Relaxed crystal structures

CuScTe2 (C2/m), relaxed in r2SCAN:
{"group": "C2/m", "cell": {"a": 15.2, "b": 4.164, "c": 7.236, "beta": 116.82}, "sites": [["Cu", "4i", 0.0625, 0, 0.4118], ["Sc", "4i", 0.26, 0, 0.2757], ["Te", "4i", 0.1286, 0, 0.8095], ["Te", "4i", 0.3784, 0, 0.7186]]}

CaMg3Te4 (P-43m), relaxed in r2SCAN:
{"group": "P-43m", "cell": {"a": 6.621}, "sites": [["Ca", "1a", 0, 0, 0], ["Mg", "3c", 0, 0.5, 0.5], ["Te", "4e", 0.2634, 0.2634, 0.2634]]}

Mg4InSbTe4 (R3m), relaxed in r2SCAN:
{"group": "R3m", "cell": {"a": 4.589, "c": 56.305}, "sites": [["In", "3a", 0, 0, 0], ["Mg", "3a", 0, 0, 0.2004], ["Mg", "3a", 0, 0, 0.4012], ["Mg", "3a", 0, 0, 0.5999], ["Mg", "3a", 0, 0, 0.8008], ["Te", "3a", 0, 0, 0.0516], ["Te", "3a", 0, 0, 0.2499], ["Te", "3a", 0, 0, 0.4508], ["Sb", "3a", 0, 0, 0.6503], ["Te", "3a", 0, 0, 0.8504]]}

NaAlTe2 (I-42d), relaxed in r2SCAN:
{"group": "I-42d", "cell": {"a": 7.14, "c": 10.62}, "sites": [["Na", "4a", 0, 0, 0], ["Al", "4b", 0, 0, 0.5], ["Te", "8d", 0.3059, 0.25, 0.125]]}
